Relaxed structures from a DFT study of SiCl3CH3 adsorbed on Co/Si-terminated CoSi(100)

They can include metastable forms and reference structures, such as a clean host or a free molecule. Learned potentials proposed many of the starting structures, and made any amorphous part.

A slab (CCl3Co48H3Si49), relaxed in rev-vdW-DF2 with the first 48 atoms held:
104
Lattice="12.4992 0 0 -3.1248 9.3744 0 0 0 25" pbc="T T F"
Co 0 2.219 6
Co 6.25 2.219 6
Co 3.125 5.344 6
Co 9.374 5.344 6
Co 0 8.469 6
Co 6.25 8.469 6
Si 0.983 0 6.055
Si 7.232 0 6.055
Si 4.107 3.125 6.055
Si 10.357 3.125 6.055
Si 0.983 6.25 6.055
Si 7.232 6.25 6.055
Si 4.687 0.58 6.874
Si 10.937 0.58 6.874
Co 2.468 1.562 6.929
Co 8.718 1.562 6.929
Si 1.562 3.704 6.874
Si 7.812 3.704 6.874
Co -0.657 4.687 6.929
Co 5.593 4.687 6.929
Si -1.562 6.829 6.874
Si 4.687 6.829 6.874
Co 2.468 7.812 6.929
Co 8.718 7.812 6.929
Co 4.687 2.468 8.21
Co 10.937 2.468 8.21
Co 1.562 5.593 8.21
Co 7.812 5.593 8.21
Co -1.562 8.718 8.21
Co 4.687 8.718 8.21
Si 0.58 1.562 8.264
Si 6.829 1.562 8.264
Si 3.704 4.687 8.264
Si 9.954 4.687 8.264
Si 0.58 7.812 8.264
Si 6.829 7.812 8.264
Co 5.344 0 9.139
Co 11.594 0 9.139
Si 3.125 0.983 9.084
Si 9.374 0.983 9.084
Co 2.219 3.125 9.139
Co 8.469 3.125 9.139
Si 0 4.107 9.084
Si 6.25 4.107 9.084
Co -0.906 6.25 9.139
Co 5.344 6.25 9.139
Si 3.125 7.232 9.084
Si 9.374 7.232 9.084
Co 0.012 2.215 10.427
Co 6.263 2.227 10.428
Co 3.14 5.341 10.428
Co 9.392 5.339 10.423
Co 0.01 8.466 10.426
Co 6.261 8.462 10.426
Si 4.109 3.128 10.496
Si 10.361 3.121 10.494
Si 0.983 6.247 10.489
Si 7.237 6.248 10.485
Si -2.142 9.372 10.494
Si 4.108 9.373 10.486
Si 4.69 0.573 11.304
Si 10.943 0.566 11.303
Co 2.484 1.536 11.315
Co 8.734 1.532 11.309
Si 1.569 3.693 11.304
Si 7.832 3.693 11.297
Co -0.637 4.66 11.314
Co 5.604 4.682 11.339
Si -1.555 6.818 11.305
Si 4.702 6.817 11.324
Co 2.479 7.791 11.299
Co 8.738 7.784 11.307
Co 4.731 2.486 12.612
Co 10.982 2.483 12.612
Co 1.609 5.617 12.606
Co 7.868 5.61 12.596
Co -1.519 8.736 12.613
Co 4.725 8.734 12.602
Si 0.605 1.538 12.846
Si 6.863 1.535 12.844
Si 3.727 4.667 12.837
Si 9.989 4.667 12.845
Si 0.605 7.798 12.84
Si 6.847 7.778 12.812
Co 2.21 3.074 13.411
Co 8.474 3.067 13.402
Si 6.371 4.04 13.448
Co -0.909 6.196 13.41
Si 3.195 7.208 13.441
Co 2.209 9.325 13.413
Co 8.451 9.312 13.408
Si 3.217 0.946 13.482
Si 9.467 0.934 13.474
Si 0.099 4.071 13.48
Co 5.344 6.161 13.511
Si 9.47 7.192 13.474
H 4.184 3.365 15.743
Cl 5.713 6.509 15.856
Cl 2.503 6.123 16.712
C 4.523 3.61 16.762
H 5.564 3.274 16.88
Si 4.392 5.421 17.076
H 3.889 3.074 17.484
Cl 4.931 5.905 18.993

A slab (CCl3Co48H3Si49), relaxed in rev-vdW-DF2 with the first 48 atoms held:
104
Lattice="12.4992 0 0 -3.1248 9.3744 0 0 0 25" pbc="T T F"
Co 0 2.219 6
Co 6.25 2.219 6
Co 3.125 5.344 6
Co 9.374 5.344 6
Co 0 8.469 6
Co 6.25 8.469 6
Si 0.983 0 6.055
Si 7.232 0 6.055
Si 4.107 3.125 6.055
Si 10.357 3.125 6.055
Si 0.983 6.25 6.055
Si 7.232 6.25 6.055
Si 4.687 0.58 6.874
Si 10.937 0.58 6.874
Co 2.468 1.562 6.929
Co 8.718 1.562 6.929
Si 1.562 3.704 6.874
Si 7.812 3.704 6.874
Co -0.657 4.687 6.929
Co 5.593 4.687 6.929
Si -1.562 6.829 6.874
Si 4.687 6.829 6.874
Co 2.468 7.812 6.929
Co 8.718 7.812 6.929
Co 4.687 2.468 8.21
Co 10.937 2.468 8.21
Co 1.562 5.593 8.21
Co 7.812 5.593 8.21
Co -1.562 8.718 8.21
Co 4.687 8.718 8.21
Si 0.58 1.562 8.264
Si 6.829 1.562 8.264
Si 3.704 4.687 8.264
Si 9.954 4.687 8.264
Si 0.58 7.812 8.264
Si 6.829 7.812 8.264
Co 5.344 0 9.139
Co 11.594 0 9.139
Si 3.125 0.983 9.084
Si 9.374 0.983 9.084
Co 2.219 3.125 9.139
Co 8.469 3.125 9.139
Si 0 4.107 9.084
Si 6.25 4.107 9.084
Co -0.906 6.25 9.139
Co 5.344 6.25 9.139
Si 3.125 7.232 9.084
Si 9.374 7.232 9.084
Co 0.01 2.217 10.426
Co 6.261 2.212 10.426
Co 9.387 5.34 10.427
Co 3.138 5.351 10.428
Co 0.016 8.466 10.428
Co 6.267 8.464 10.422
Si 4.108 3.124 10.486
Si 10.357 3.123 10.494
Si 7.236 6.246 10.494
Si 0.984 6.253 10.496
Si -2.142 9.372 10.489
Si 4.112 9.373 10.485
Si 4.702 0.568 11.324
Si 10.945 0.568 11.305
Co 2.479 1.541 11.299
Co 8.738 1.534 11.307
Si 1.566 3.697 11.304
Si 7.818 3.691 11.303
Co -0.641 4.661 11.315
Co 5.609 4.657 11.309
Si -1.556 6.818 11.304
Si 4.707 6.818 11.297
Co 2.48 7.806 11.339
Co 8.738 7.785 11.314
Co 4.725 2.485 12.603
Co 10.98 2.487 12.613
Co 1.606 5.611 12.612
Co 7.857 5.608 12.612
Co -1.516 8.741 12.606
Co 4.744 8.735 12.596
Si 0.605 1.549 12.84
Si 6.847 1.528 12.812
Si 3.738 4.66 12.844
Si 9.979 4.663 12.846
Si 0.602 7.791 12.838
Si 6.864 7.792 12.845
Si 3.194 0.958 13.442
Co 2.209 3.075 13.413
Co 8.451 3.062 13.408
Co -0.915 6.198 13.411
Co 5.349 6.192 13.402
Si 3.247 7.165 13.446
Co 8.465 9.321 13.41
Si 9.47 0.942 13.474
Si 0.093 4.07 13.482
Si 6.343 4.059 13.474
Si 9.473 7.196 13.479
Co 2.219 9.286 13.511
H 1.185 6.422 15.757
Cl 5.705 0.26 15.856
Cl -0.616 9.109 16.694
C 1.515 6.689 16.773
H 2.57 6.403 16.894
Si 1.3 8.495 17.074
H 0.906 6.131 17.5
Cl 1.807 9.014 18.991

A slab (CCl3Co48H3Si49), relaxed in rev-vdW-DF2 with the first 48 atoms held:
104
Lattice="12.4992 0 0 -3.1248 9.3744 0 0 0 25" pbc="T T F"
Co 0 2.219 6
Co 6.25 2.219 6
Co 3.125 5.344 6
Co 9.374 5.344 6
Co 0 8.469 6
Co 6.25 8.469 6
Si 0.983 0 6.055
Si 7.232 0 6.055
Si 4.107 3.125 6.055
Si 10.357 3.125 6.055
Si 0.983 6.25 6.055
Si 7.232 6.25 6.055
Si 4.687 0.58 6.874
Si 10.937 0.58 6.874
Co 2.468 1.562 6.929
Co 8.718 1.562 6.929
Si 1.562 3.704 6.874
Si 7.812 3.704 6.874
Co -0.657 4.687 6.929
Co 5.593 4.687 6.929
Si -1.562 6.829 6.874
Si 4.687 6.829 6.874
Co 2.468 7.812 6.929
Co 8.718 7.812 6.929
Co 4.687 2.468 8.21
Co 10.937 2.468 8.21
Co 1.562 5.593 8.21
Co 7.812 5.593 8.21
Co -1.562 8.718 8.21
Co 4.687 8.718 8.21
Si 0.58 1.562 8.264
Si 6.829 1.562 8.264
Si 3.704 4.687 8.264
Si 9.954 4.687 8.264
Si 0.58 7.812 8.264
Si 6.829 7.812 8.264
Co 5.344 0 9.139
Co 11.594 0 9.139
Si 3.125 0.983 9.084
Si 9.374 0.983 9.084
Co 2.219 3.125 9.139
Co 8.469 3.125 9.139
Si 0 4.107 9.084
Si 6.25 4.107 9.084
Co -0.906 6.25 9.139
Co 5.344 6.25 9.139
Si 3.125 7.232 9.084
Si 9.374 7.232 9.084
Co 0.014 2.227 10.428
Co 6.262 2.215 10.426
Co 3.142 5.339 10.423
Co 9.389 5.342 10.429
Co 0.012 8.462 10.426
Co 6.26 8.466 10.426
Si 0.983 -0.001 10.486
Si 4.111 3.121 10.493
Si 10.359 3.128 10.495
Si 0.987 6.248 10.485
Si 7.232 6.246 10.49
Si 4.108 9.372 10.494
Si 4.694 0.566 11.303
Si 10.94 0.573 11.304
Co 2.484 1.532 11.31
Co 8.733 1.536 11.314
Si 1.582 3.694 11.297
Si 7.819 3.693 11.305
Co -0.645 4.682 11.338
Co 5.613 4.66 11.314
Si -1.548 6.817 11.325
Si 4.695 6.818 11.304
Co 2.488 7.783 11.307
Co 8.728 7.792 11.3
Co 4.733 2.483 12.611
Co 10.98 2.487 12.608
Co 1.619 5.609 12.597
Co 7.86 5.616 12.609
Co -1.524 8.735 12.602
Co 4.731 8.736 12.613
Si 0.612 1.538 12.844
Si 6.855 1.538 12.846
Si 3.739 4.668 12.845
Si 9.979 4.664 12.837
Si 0.598 7.777 12.812
Si 6.855 7.8 12.839
Co 2.224 3.068 13.401
Co 8.459 3.073 13.412
Si 0.118 4.041 13.449
Co 5.341 6.197 13.409
Si 9.442 7.213 13.441
Co 2.202 9.312 13.408
Co 8.457 9.328 13.415
Si 3.219 0.934 13.473
Si 9.469 0.948 13.483
Si 6.348 4.07 13.479
Co -0.906 6.162 13.51
Si 3.22 7.191 13.474
H 8.701 5.207 15.758
Cl -0.559 6.522 15.856
Cl 11.349 3.337 16.704
C 8.977 5.524 16.776
H 8.716 6.585 16.904
Si -1.722 5.267 17.078
H 8.404 4.924 17.498
Cl -1.193 5.768 18.993

A slab (CCl3Co48H3Si49), relaxed in rev-vdW-DF2 with the first 48 atoms held:
104
Lattice="12.4992 0 0 -3.1248 9.3744 0 0 0 25" pbc="T T F"
Co 0 2.219 6
Co 6.25 2.219 6
Co 3.125 5.344 6
Co 9.374 5.344 6
Co 0 8.469 6
Co 6.25 8.469 6
Si 0.983 0 6.055
Si 7.232 0 6.055
Si 4.107 3.125 6.055
Si 10.357 3.125 6.055
Si 0.983 6.25 6.055
Si 7.232 6.25 6.055
Si 4.687 0.58 6.874
Si 10.937 0.58 6.874
Co 2.468 1.562 6.929
Co 8.718 1.562 6.929
Si 1.562 3.704 6.874
Si 7.812 3.704 6.874
Co -0.657 4.687 6.929
Co 5.593 4.687 6.929
Si -1.562 6.829 6.874
Si 4.687 6.829 6.874
Co 2.468 7.812 6.929
Co 8.718 7.812 6.929
Co 4.687 2.468 8.21
Co 10.937 2.468 8.21
Co 1.562 5.593 8.21
Co 7.812 5.593 8.21
Co -1.562 8.718 8.21
Co 4.687 8.718 8.21
Si 0.58 1.562 8.264
Si 6.829 1.562 8.264
Si 3.704 4.687 8.264
Si 9.954 4.687 8.264
Si 0.58 7.812 8.264
Si 6.829 7.812 8.264
Co 5.344 0 9.139
Co 11.594 0 9.139
Si 3.125 0.983 9.084
Si 9.374 0.983 9.084
Co 2.219 3.125 9.139
Co 8.469 3.125 9.139
Si 0 4.107 9.084
Si 6.25 4.107 9.084
Co -0.906 6.25 9.139
Co 5.344 6.25 9.139
Si 3.125 7.232 9.084
Si 9.374 7.232 9.084
Co 0.012 2.215 10.427
Co 6.263 2.227 10.428
Co 3.14 5.342 10.428
Co 9.392 5.339 10.422
Co 0.011 8.466 10.426
Co 6.261 8.462 10.426
Si 4.109 3.128 10.496
Si 10.361 3.121 10.493
Si 0.983 6.247 10.489
Si 7.237 6.249 10.485
Si -2.142 9.372 10.494
Si 4.108 9.373 10.487
Si 4.691 0.573 11.305
Si 10.943 0.566 11.303
Co 2.484 1.536 11.315
Co 8.734 1.532 11.309
Si 1.569 3.693 11.304
Si 7.832 3.693 11.296
Co -0.637 4.66 11.314
Co 5.604 4.682 11.339
Si -1.555 6.818 11.305
Si 4.702 6.817 11.325
Co 2.479 7.791 11.299
Co 8.738 7.784 11.307
Co 4.731 2.486 12.612
Co 10.982 2.483 12.612
Co 1.609 5.616 12.606
Co 7.869 5.61 12.596
Co -1.519 8.736 12.613
Co 4.725 8.734 12.603
Si 0.605 1.538 12.846
Si 6.863 1.535 12.844
Si 3.727 4.666 12.838
Si 9.989 4.667 12.845
Si 0.605 7.798 12.84
Si 6.847 7.777 12.812
Co 2.209 3.073 13.411
Co 8.474 3.067 13.401
Si 6.373 4.04 13.445
Co -0.909 6.196 13.409
Si 3.194 7.207 13.443
Co 2.209 9.325 13.413
Co 8.451 9.312 13.408
Si 3.218 0.946 13.482
Si 9.467 0.934 13.474
Si 0.099 4.071 13.479
Co 5.345 6.16 13.511
Si 9.47 7.192 13.474
H 4.375 3.264 15.76
Cl 5.704 6.506 15.857
Cl 2.519 5.916 16.69
C 4.697 3.54 16.776
H 5.757 3.274 16.9
Si 4.446 5.341 17.074
H 4.097 2.972 17.503
Cl 4.94 5.872 18.991

A slab (CCl3Co48H3Si49), relaxed in rev-vdW-DF2 with the first 48 atoms held:
104
Lattice="12.4992 0 0 -3.1248 9.3744 0 0 0 25" pbc="T T F"
Co 0 2.219 6
Co 6.25 2.219 6
Co 3.125 5.344 6
Co 9.374 5.344 6
Co 0 8.469 6
Co 6.25 8.469 6
Si 0.983 0 6.055
Si 7.232 0 6.055
Si 4.107 3.125 6.055
Si 10.357 3.125 6.055
Si 0.983 6.25 6.055
Si 7.232 6.25 6.055
Si 4.687 0.58 6.874
Si 10.937 0.58 6.874
Co 2.468 1.562 6.929
Co 8.718 1.562 6.929
Si 1.562 3.704 6.874
Si 7.812 3.704 6.874
Co -0.657 4.687 6.929
Co 5.593 4.687 6.929
Si -1.562 6.829 6.874
Si 4.687 6.829 6.874
Co 2.468 7.812 6.929
Co 8.718 7.812 6.929
Co 4.687 2.468 8.21
Co 10.937 2.468 8.21
Co 1.562 5.593 8.21
Co 7.812 5.593 8.21
Co -1.562 8.718 8.21
Co 4.687 8.718 8.21
Si 0.58 1.562 8.264
Si 6.829 1.562 8.264
Si 3.704 4.687 8.264
Si 9.954 4.687 8.264
Si 0.58 7.812 8.264
Si 6.829 7.812 8.264
Co 5.344 0 9.139
Co 11.594 0 9.139
Si 3.125 0.983 9.084
Si 9.374 0.983 9.084
Co 2.219 3.125 9.139
Co 8.469 3.125 9.139
Si 0 4.107 9.084
Si 6.25 4.107 9.084
Co -0.906 6.25 9.139
Co 5.344 6.25 9.139
Si 3.125 7.232 9.084
Si 9.374 7.232 9.084
Co 0.013 2.227 10.428
Co 6.262 2.215 10.427
Co 3.142 5.339 10.423
Co 9.39 5.341 10.428
Co 0.012 8.462 10.426
Co 6.26 8.466 10.426
Si 0.983 -0.001 10.486
Si 4.111 3.121 10.494
Si 10.359 3.128 10.496
Si 0.988 6.248 10.485
Si 7.232 6.247 10.489
Si 4.108 9.372 10.494
Si 4.693 0.567 11.303
Si 10.94 0.573 11.304
Co 2.484 1.532 11.309
Co 8.733 1.536 11.314
Si 1.582 3.693 11.297
Si 7.818 3.693 11.303
Co -0.645 4.682 11.34
Co 5.613 4.66 11.314
Si -1.547 6.818 11.324
Si 4.695 6.818 11.305
Co 2.488 7.784 11.307
Co 8.729 7.791 11.299
Co 4.732 2.483 12.612
Co 10.98 2.486 12.612
Co 1.619 5.61 12.597
Co 7.859 5.617 12.606
Co -1.524 8.735 12.602
Co 4.73 8.736 12.613
Si 0.613 1.536 12.844
Si 6.854 1.538 12.846
Si 3.739 4.667 12.845
Si 9.977 4.667 12.836
Si 0.597 7.778 12.811
Si 6.855 7.798 12.84
Co 2.224 3.067 13.402
Co 8.459 3.074 13.41
Si 0.121 4.04 13.449
Co 5.34 6.196 13.41
Si 9.445 7.208 13.44
Co 2.202 9.312 13.408
Co 8.458 9.325 13.412
Si 3.218 0.934 13.474
Si 9.467 0.946 13.482
Si 6.349 4.071 13.48
Co -0.906 6.162 13.51
Si 3.22 7.191 13.474
H 10.323 3.428 15.731
Cl -0.533 6.508 15.856
Cl 8.745 6.241 16.719
C 10.668 3.654 16.753
H -0.805 3.276 16.871
Si 10.608 5.467 17.076
H 10.011 3.14 17.47
Cl -1.33 5.922 18.993

A slab (CCl3Co48H3Si49), relaxed in rev-vdW-DF2 with the first 48 atoms held:
104
Lattice="12.4992 0 0 -3.1248 9.3744 0 0 0 25" pbc="T T F"
Co 0 2.219 6
Co 6.25 2.219 6
Co 3.125 5.344 6
Co 9.374 5.344 6
Co 0 8.469 6
Co 6.25 8.469 6
Si 0.983 0 6.055
Si 7.232 0 6.055
Si 4.107 3.125 6.055
Si 10.357 3.125 6.055
Si 0.983 6.25 6.055
Si 7.232 6.25 6.055
Si 4.687 0.58 6.874
Si 10.937 0.58 6.874
Co 2.468 1.562 6.929
Co 8.718 1.562 6.929
Si 1.562 3.704 6.874
Si 7.812 3.704 6.874
Co -0.657 4.687 6.929
Co 5.593 4.687 6.929
Si -1.562 6.829 6.874
Si 4.687 6.829 6.874
Co 2.468 7.812 6.929
Co 8.718 7.812 6.929
Co 4.687 2.468 8.21
Co 10.937 2.468 8.21
Co 1.562 5.593 8.21
Co 7.812 5.593 8.21
Co -1.562 8.718 8.21
Co 4.687 8.718 8.21
Si 0.58 1.562 8.264
Si 6.829 1.562 8.264
Si 3.704 4.687 8.264
Si 9.954 4.687 8.264
Si 0.58 7.812 8.264
Si 6.829 7.812 8.264
Co 5.344 0 9.139
Co 11.594 0 9.139
Si 3.125 0.983 9.084
Si 9.374 0.983 9.084
Co 2.219 3.125 9.139
Co 8.469 3.125 9.139
Si 0 4.107 9.084
Si 6.25 4.107 9.084
Co -0.906 6.25 9.139
Co 5.344 6.25 9.139
Si 3.125 7.232 9.084
Si 9.374 7.232 9.084
Co 0.014 2.215 10.424
Co 6.277 2.222 10.42
Co 3.141 5.345 10.421
Co 9.392 5.333 10.421
Co 0.011 8.477 10.431
Co 6.26 8.459 10.424
Si 0.983 0.005 10.503
Si 4.117 3.13 10.484
Si 10.361 3.117 10.498
Si 7.237 6.245 10.489
Si 0.982 6.252 10.479
Si 4.111 9.373 10.484
Si 4.7 0.574 11.297
Si 10.947 0.565 11.3
Co 8.738 1.529 11.31
Co 2.475 1.564 11.342
Si 1.575 3.693 11.319
Si 7.83 3.691 11.302
Co -0.637 4.66 11.307
Co 5.6 4.699 11.342
Si -1.558 6.816 11.305
Si 4.693 6.814 11.322
Co 2.475 7.795 11.297
Co 8.735 7.778 11.305
Co 4.755 2.485 12.582
Co 10.994 2.478 12.622
Co 1.609 5.629 12.588
Co 7.855 5.598 12.601
Co -1.526 8.73 12.62
Co 4.705 8.696 12.596
Si 6.868 1.529 12.847
Si 3.734 4.673 12.785
Si 9.982 4.665 12.845
Si 0.603 7.796 12.844
Si 6.826 7.754 12.812
Si 0.618 1.538 12.891
Co 8.474 3.059 13.406
Si 0.099 4.077 13.448
Co -0.908 6.189 13.414
Co 2.209 9.329 13.413
Co 8.442 9.299 13.398
Si 3.228 0.936 13.461
Si 9.46 0.913 13.459
Co 2.258 3.062 13.498
Si 6.357 4.022 13.473
Si 3.155 7.202 13.473
Si 9.463 7.176 13.468
Co 5.3 6.114 13.705
Cl 2.801 3.619 15.625
Cl 6.192 7.075 15.629
Si 4.498 5.333 15.706
Cl 3.11 6.648 16.62
H 5.398 3.267 16.747
C 5.455 4.338 16.986
H 6.503 4.659 17.017
H 5.001 4.497 17.975
